Relaxed structures from a DFT study of the gas-phase protolysis IrF6 + CH3CH(CH3)OH → Ir(CH3CH(CH3)O)F5 + HF

They can include metastable forms and fragments. Learned potentials proposed many of the starting structures.

A free molecule (3 C, 5 F, 7 H, 1 Ir and 1 O atoms, quartet), relaxed in ωB97X-D3(BJ):
17
pbc="F F F"
Ir 0.222 -0.803 1.953
C -0.591 1.549 -0.678
H -1.111 1.724 0.274
H -1.258 1.844 -1.502
H 0.313 2.175 -0.714
C -0.229 0.078 -0.85
H -1.132 -0.546 -0.748
C 0.508 -0.236 -2.139
H 0.783 -1.3 -2.184
H 1.421 0.373 -2.223
H -0.146 -0.008 -2.994
O 0.65 -0.297 0.237
F 0.104 0.969 2.512
F -0.252 -1.314 3.673
F 0.285 -2.606 1.495
F -1.575 -0.762 1.501
F 2.007 -0.84 2.388

A free molecule (3 C, 5 F, 7 H, 1 Ir and 1 O atoms, doublet), relaxed in ωB97X-D3(BJ):
17
pbc="F F F"
Ir 1.099 1.833 0.037
C -0.806 -1.701 1.189
H -0.839 -2.75 0.857
H -0.205 -1.646 2.108
H -1.831 -1.368 1.411
C -0.191 -0.852 0.091
H 0.839 -1.166 -0.144
C -1.014 -0.817 -1.204
H -2.03 -0.445 -1.003
H -0.538 -0.182 -1.962
H -1.078 -1.847 -1.587
O -0.13 0.496 0.568
F 0.213 2.978 1.163
F 0.003 2.356 -1.394
F 1.93 0.609 -1.074
F 2.299 3.152 -0.466
F 2.28 1.349 1.41
